Relaxed structures from a DFT study of an O vacancy near the interface of monoclinic HfO2(001) on amorphous SiO2

They can include metastable forms and reference structures, such as a clean host or a free molecule. Learned potentials proposed many of the starting structures, and made any amorphous part.

A periodic cell (Hf100O355Si78, charge -2), relaxed in HSE06:
533
Lattice="11.5873 11.5557 0 -11.3424 11.5557 0 0 0 26.6217" pbc="T T T"
O -0.961 1.829 0.113
O 0.528 4.083 0.058
O 2.87 8.646 0.083
O -3.528 8.835 0.099
O 7.936 8.833 0.103
O -8.004 11.331 0.098
O 3.454 11.33 0.083
O -0.842 13.387 0.109
O 0.647 15.642 0.058
O 2.996 20.208 0.095
O 1.168 6.738 0.196
O 1.301 18.296 0.216
O -5.174 15.713 0.318
O 6.289 15.717 0.308
O -1.833 5.302 0.512
O 0.584 9.312 0.506
O -8.56 13.861 0.517
O 2.9 13.861 0.507
O -1.711 16.858 0.519
O 0.707 20.87 0.523
O -3.883 11.818 0.617
O 7.577 11.813 0.628
Hf -5.773 11.413 0.693
Hf 5.685 11.41 0.697
O -6.018 7.031 0.756
O 5.439 7.025 0.764
Hf 3.53 6.786 0.963
Hf -1.471 9.021 0.973
Hf 3.662 18.347 0.96
Hf -1.349 20.575 0.985
Hf 0.786 2.237 1.236
Hf 0.907 13.793 1.23
Hf -3.702 4.492 1.255
Hf -3.578 16.044 1.267
Hf 9.244 12.349 1.419
Hf -2.221 12.353 1.418
Hf -6.605 14.755 1.409
Hf 4.856 14.759 1.397
Hf 2.406 10.105 1.549
Hf 0.128 5.592 1.588
Hf -9.055 10.107 1.566
Hf 0.249 17.146 1.595
Hf -4.648 7.996 1.681
Hf 6.815 7.987 1.683
O 3.624 4.903 1.759
O -10.14 11.878 1.785
O 1.318 11.878 1.77
O -3.023 14.244 1.823
O 8.438 14.245 1.812
O 3.742 16.465 1.754
O -5.609 9.74 1.889
O 5.858 9.732 1.883
O -0.844 7.355 1.991
O -0.717 18.911 2.005
O -1.338 10.694 2.391
O 10.128 10.693 2.4
O -5.87 13.003 2.365
O 5.596 13.009 2.358
O 0.911 3.782 2.548
O -3.723 6.173 2.459
O 1.031 15.336 2.545
O -3.599 17.727 2.467
O -8.178 8.36 2.568
O 3.287 8.366 2.554
O -0.639 1.749 2.744
O -2.85 8.675 2.713
O 8.615 8.671 2.716
O -0.519 13.304 2.74
O 1.691 6.279 2.795
O -7.607 10.967 2.793
O 3.865 10.972 2.766
O -5.037 15.571 2.835
O 6.426 15.577 2.824
O 1.803 17.83 2.819
O -1.135 5.124 3.224
O -7.791 14.415 3.238
O 3.672 14.418 3.22
O -1.021 16.674 3.225
O 1.253 9.748 3.259
O -3.2 12.118 3.285
O 8.272 12.122 3.288
O 1.374 21.3 3.274
O -5.576 7.588 3.489
O 5.89 7.586 3.495
Hf 2.62 4.626 3.705
Hf -1.971 6.978 3.712
Hf 4.838 9.356 3.748
Hf -11.122 11.567 3.669
Hf 0.341 11.563 3.658
Hf -4.199 13.85 3.714
Hf 7.273 13.855 3.698
Hf 2.744 16.179 3.702
Hf -1.852 18.53 3.72
Hf -6.625 9.357 3.759
Hf 4.096 12.615 4.033
Hf 1.775 7.937 4.13
Hf -2.801 10.305 4.107
Hf 8.668 10.304 4.108
Hf -7.373 12.616 4.055
Hf 1.894 19.492 4.14
Hf -0.6 3.361 4.174
Hf -5.147 5.694 4.183
Hf -0.487 14.912 4.169
Hf -5.028 17.246 4.196
O 6.657 10.043 4.446
O -9.404 12.349 4.419
O 2.062 12.359 4.396
O -2.606 3.05 4.501
O 4.324 5.386 4.481
O -0.239 7.578 4.543
O -4.811 10.037 4.461
O -2.486 14.592 4.518
O 4.446 16.951 4.475
O -0.113 19.115 4.563
O -0.922 10.57 5.036
O 10.552 10.563 5.047
O -5.48 12.876 5.042
O 5.989 12.887 5.03
O 1.318 3.642 5.106
O -3.244 5.943 5.112
O 3.642 8.268 5.139
O 1.431 15.206 5.096
O -3.121 17.493 5.116
O -7.818 8.26 5.159
O -0.307 1.478 5.339
O 4.385 10.741 5.333
O -0.182 13.032 5.335
O 2.066 6.085 5.385
O -2.511 8.396 5.361
O -7.084 10.728 5.356
O -4.734 15.339 5.394
O 6.734 15.346 5.382
O 2.195 17.64 5.411
O -2.383 19.95 5.362
O 1.36 8.983 5.896
O -3.185 11.307 5.923
O 8.285 11.299 5.925
O -7.745 13.596 5.923
O 3.722 13.616 5.889
O 1.489 20.532 5.917
O -0.963 4.383 5.956
O -5.508 6.599 6.044
O -0.841 15.943 5.957
O 5.96 6.588 6.056
Hf 1.594 1.751 6.312
Hf -0.609 8.628 6.338
Hf -5.185 10.976 6.31
Hf 6.285 10.961 6.299
Hf 1.72 13.306 6.287
Hf -0.487 20.18 6.346
Hf -2.976 4.064 6.352
Hf 3.921 6.341 6.394
Hf -2.864 15.615 6.369
Hf 4.054 17.918 6.381
Hf 3.105 9.667 6.735
Hf -1.439 11.985 6.723
Hf 10.034 11.979 6.723
Hf 5.445 14.313 6.722
Hf 0.793 5.071 6.812
Hf -3.764 7.358 6.796
Hf -8.357 9.662 6.758
Hf -6.038 14.339 6.765
Hf 0.897 16.625 6.797
Hf -3.645 18.912 6.801
O 2.14 11.469 7.019
O -4.753 9.13 7.099
O 6.709 9.127 7.075
O -9.322 11.449 7.051
O -2.358 13.801 7.145
O 9.093 13.795 7.121
O 4.493 16.094 7.135
O 4.375 4.542 7.162
O -0.17 6.858 7.2
O -0.011 18.42 7.234
O -0.588 10.285 7.632
O -0.458 21.83 7.644
O 1.623 3.344 7.726
O 4.004 7.969 7.731
O -5.14 12.603 7.671
O 6.332 12.605 7.652
O 1.778 14.914 7.707
O -2.906 5.658 7.764
O -7.462 7.959 7.765
O -2.742 17.217 7.763
O 0.1 1.272 7.948
O -6.68 10.519 7.94
O 4.782 10.526 7.919
O 0.224 12.855 7.949
O 2.436 5.923 7.996
O -2.12 8.204 8.016
O -4.316 15.168 7.992
O 7.145 15.18 7.988
O 2.577 17.471 8.037
O -1.979 19.755 8.014
O 1.998 9.346 8.458
O -2.517 11.641 8.517
O 8.963 11.644 8.519
O 4.408 13.992 8.529
O 2.13 20.851 8.507
O -0.315 4.733 8.614
O -7.047 14 8.588
O -0.181 16.266 8.616
O -4.8 7.038 8.674
O 6.709 7.072 8.685
Hf -5.797 8.809 8.946
Hf -10.376 11.113 8.887
Hf 1.095 11.124 8.87
Hf -3.441 13.43 8.916
Hf 8.038 13.433 8.903
Hf 5.653 8.816 8.955
Hf 3.447 15.759 8.974
Hf 3.331 4.234 9.11
Hf -1.234 6.535 9.065
Hf -1.115 18.073 9.064
Hf 4.836 12.148 9.29
Hf -6.637 12.159 9.309
Hf 0.156 2.909 9.375
Hf -4.36 5.208 9.443
Hf 2.5 7.575 9.424
Hf -2.085 9.831 9.363
Hf 9.377 9.825 9.358
Hf 0.271 14.452 9.391
Hf -4.255 16.791 9.455
Hf 2.613 19.107 9.459
O 2.836 11.833 9.649
O -4.076 9.537 9.724
O 7.392 9.575 9.691
O -8.629 11.791 9.679
O -6.223 16.551 9.793
O -1.83 2.427 9.856
O 0.473 7.224 9.855
O -1.712 13.999 9.888
O 5.218 16.446 9.855
O 0.656 18.645 9.924
O -0.218 10.169 10.189
O 6.73 12.415 10.249
O -0.081 21.67 10.207
O 1.99 3.112 10.318
O 4.379 7.868 10.34
O -4.748 12.379 10.264
O 2.138 14.751 10.301
O -2.497 5.393 10.404
O -7.038 7.731 10.386
O -2.36 16.974 10.422
O 0.457 0.963 10.546
O -6.324 10.218 10.526
O 5.167 10.284 10.509
O -4.024 14.822 10.533
O 7.472 14.86 10.526
O 2.647 5.829 10.555
O 0.601 12.562 10.555
O 2.96 17.156 10.636
O -1.803 7.936 10.721
O -1.647 19.486 10.702
O 2.084 8.883 11.07
O -2.494 10.947 11.139
O 8.971 10.922 11.148
O -7.011 13.141 11.112
O 4.453 13.196 11.057
O 2.234 20.378 11.109
O -0.202 3.855 11.228
O -0.102 15.438 11.26
O -4.752 6.112 11.499
Hf 2.463 12.744 11.53
Hf -9.03 12.752 11.539
Hf -2.2 3.629 11.577
Hf 4.584 5.671 11.638
Hf -4.394 10.438 11.608
Hf 7.049 10.445 11.592
Hf -2.163 15.208 11.594
Hf 4.836 17.474 11.622
Hf 0.129 8.265 11.694
Hf 0.231 19.796 11.703
Hf -0.703 11.538 11.828
Hf 10.754 11.515 11.831
Hf -5.202 13.731 11.828
Hf 6.269 13.763 11.786
Hf 3.852 9.404 11.863
Hf -7.611 9.458 11.905
Hf 1.704 4.575 11.974
Hf 1.672 16.139 12.022
O 7.442 8.679 12.276
O 3.046 11.124 12.321
Hf -2.953 18.552 12.347
Hf -3.033 7.013 12.368
O -3.929 8.739 12.37
O -8.434 11.121 12.374
O 5.143 15.42 12.489
O 1.429 6.988 12.639
O 1.586 18.42 12.576
O -0.442 9.848 12.709
O -6.251 15.331 12.677
O -0.325 21.375 12.722
O -1.685 13.167 12.825
O 9.765 13.185 12.799
O 2.671 14.442 12.838
O 2.56 2.794 12.89
O -4.129 12.192 12.903
O 7.33 12.221 12.871
O -7.459 7.691 12.999
O -3.695 14.587 13.048
O 7.743 14.621 13.04
O -2.09 4.915 13.092
O -1 7.053 13.147
O 3.957 7.768 13.06
O -5.991 10.439 13.109
O 5.469 10.499 13.084
O -10.654 12.181 13.149
O -1.986 16.455 13.132
O -0.857 18.582 13.132
O 0.828 12.202 13.159
O 3.219 5.408 13.319
O 3.41 16.929 13.272
Si 4.124 14.665 13.529
O 0.533 4.77 13.603
Si 2.691 6.92 13.623
O 4.912 13.162 13.586
Si 8.373 13.253 13.633
Si -7.344 14.54 13.598
Si 2.84 18.419 13.587
O -6.564 13.048 13.67
Si -3.073 13.222 13.657
O 0.617 16.316 13.666
Si -0.812 5.555 13.887
Si -0.739 17.116 13.93
Si 5.148 11.607 14.21
O -3.419 6.903 14.35
O 1.592 9.825 14.301
Si -6.29 11.515 14.277
O -3.258 18.495 14.34
O 1.731 21.347 14.274
Si -10.621 11.257 14.459
Si 0.812 11.277 14.471
O 2.29 7.403 15.131
O -7.493 10.911 15.137
O -0.696 11.018 15.066
O 10.814 11.006 15.086
O 3.901 11.096 15.058
O -7.514 14.981 15.102
O 4.019 15.057 15.052
O 2.43 18.936 15.071
O -3.149 13.208 15.284
O 8.316 13.223 15.261
O -5.18 11.73 15.424
O 6.241 11.804 15.378
O -1.002 5.372 15.501
O -2.486 9.067 15.544
O -0.901 16.949 15.54
Si 1.721 20.319 15.535
Si 1.619 8.805 15.569
O 8.953 9.115 15.568
O -9.779 11.941 15.687
O 1.606 11.965 15.735
Si -3.232 7.625 15.752
Si -3.118 19.213 15.751
O 0.167 20.153 15.924
O 0.079 8.673 16.024
Si -1.123 9.769 16.013
Si -0.984 21.305 16.007
Si -4.453 12.902 16.243
Si 7.005 12.933 16.217
Si -8.561 11.07 16.315
Si 2.891 11.143 16.293
O -4.677 7.849 16.426
O 6.768 7.849 16.405
O -5.363 14.245 16.438
O 6.124 14.293 16.442
Si -6.755 15.091 16.501
Si 4.733 15.14 16.479
O -9.07 9.565 16.71
O 2.475 9.618 16.698
O 4.763 5.115 16.774
O 4.896 16.719 16.765
Si -1.189 5.814 17.033
O -2.434 6.835 16.954
O -2.321 18.437 16.966
Si -1.086 17.408 17.069
O -1.306 10.335 17.503
O 10.268 10.278 17.517
O 3.661 14.547 17.521
O 0.151 6.546 17.571
O 4.573 7.676 17.641
O -7.941 11.841 17.581
O 3.533 11.902 17.557
O -7.803 14.498 17.569
O 0.258 18.137 17.599
O -6.881 7.71 17.655
O -4.137 12.326 17.723
O 7.325 12.316 17.68
Si -5.365 8.305 17.789
Si 6.075 8.297 17.77
Si 4.196 6.119 17.913
O -5.126 9.888 17.904
O 6.297 9.885 17.875
Si 4.318 17.708 17.913
O 2.62 5.971 18.131
O 2.737 17.564 18.108
O -1.426 4.642 18.183
O -1.322 16.234 18.211
Si -8.277 13.208 18.387
Si 3.204 13.263 18.366
O 1.488 1.671 18.697
Si -4.427 11.079 18.742
Si 7.027 11.069 18.696
O 1.631 13.289 18.699
Si 1.199 6.351 18.77
Si 1.324 17.922 18.78
Si -1.409 10.591 19.073
Si 10.064 10.561 19.075
O 4.973 5.641 19.247
O -4.808 7.672 19.188
O 6.647 7.678 19.171
O 5.076 17.212 19.25
O -2.996 10.706 19.422
O 8.464 10.666 19.351
O -0.587 11.928 19.431
O 10.848 11.913 19.462
O 1.329 7.702 19.63
Si -0.756 4.361 19.661
O 0.648 5.167 19.722
O -7.399 13.241 19.724
O 4.103 13.29 19.692
Si -0.631 15.931 19.677
O 0.783 16.721 19.718
O 1.459 19.258 19.658
Si 0.512 13.026 19.841
Si 0.377 1.448 19.854
O -0.708 9.386 19.904
O -5.518 11.374 19.896
O 5.96 11.394 19.863
O -0.595 20.927 19.943
O -0.446 2.818 19.989
Si -5.339 6.415 20.047
Si 6.132 6.42 20.041
O -0.33 14.385 19.99
O -4.112 5.42 20.31
O -3.97 16.998 20.313
O 1.826 10.117 20.444
Si 0.731 8.912 20.485
O -9.645 10.114 20.472
Si 0.851 20.462 20.514
Si -6.53 12.323 20.712
Si 4.947 12.342 20.677
O -1.69 4.848 20.894
O -1.554 16.416 20.918
O -10.161 12.543 21.207
O 1.312 12.55 21.19
Si -3.149 5.003 21.535
O -6.013 6.815 21.474
O 5.453 6.819 21.467
O 3.806 11.539 21.539
O -5.519 13.272 21.525
O 5.956 13.269 21.518
Si -3.021 16.569 21.544
Si -9.271 11.227 21.602
Si 2.202 11.231 21.572
O -7.664 11.524 21.589
O 0.549 8.481 22.04
O 5.342 15.748 21.993
O -6.121 15.754 21.994
O 7.868 15.145 22.148
O -3.598 15.151 22.144
O 0.674 20.024 22.067
Si -5.098 14.559 22.38
Si 6.367 14.554 22.378
Si 5.03 5.706 22.563
Si 5.151 17.254 22.566
O -3.179 6.195 22.656
O -3.053 17.756 22.669
O -9.76 10.603 23.034
O 1.721 10.603 23.007
O 3.541 5.833 23.11
O 3.662 17.383 23.11
Si 0.746 9.334 23.399
Si 0.86 20.882 23.422
O -5.459 5.845 23.843
O -5.338 17.409 23.842
O -0.69 9.823 23.928
O -5.279 14.033 23.908
O 6.182 14.029 23.905
O -0.579 21.362 23.947
Si -4.065 6.617 23.967
Si -3.944 18.178 23.975
O -4.347 8.177 24.238
O 7.118 8.183 24.241
O 10.265 12.25 24.339
O -1.211 12.258 24.332
O -0.226 2.977 24.426
O 1.714 4.66 24.364
O -0.11 14.54 24.424
O 1.833 16.221 24.367
O -3.183 10.41 24.486
O 8.277 10.419 24.498
Si 3.218 5.176 24.566
O 1.329 8.414 24.589
O -7.807 12.996 24.597
O 3.654 12.997 24.589
Si 3.338 16.732 24.568
O 1.45 19.965 24.609
O -0.743 5.497 24.755
Si -1.658 10.765 24.795
Si 9.805 10.763 24.807
O -0.625 17.058 24.759
Si -6.53 13.993 24.91
Si 4.931 13.992 24.907
O -7.19 15.454 24.923
O 4.271 15.453 24.928
Si 0.336 4.352 25.072
Si 0.454 15.911 25.073
Si -0.363 1.605 25.219
Si -0.248 13.165 25.213
O -3.303 6.032 25.27
Si -4.191 9.417 25.291
Si 7.272 9.42 25.299
O -3.185 17.596 25.28
O 3.439 6.218 25.716
O -5.516 10.206 25.714
O 5.944 10.206 25.718
O -10.204 12.625 25.675
O 1.255 12.628 25.662
O 3.562 17.779 25.714
Si -1.773 6.217 25.766
Si -1.654 17.774 25.775
O -1.321 7.724 25.996
Si -8.57 12.656 25.991
Si 2.887 12.656 25.98
O -1.195 19.277 26.011
Si 1.373 8.22 26.189
Si 1.497 19.778 26.208
O -1.491 10.757 26.407
O 9.971 10.757 26.42
O -6.128 13.395 26.378
O 5.334 13.393 26.374
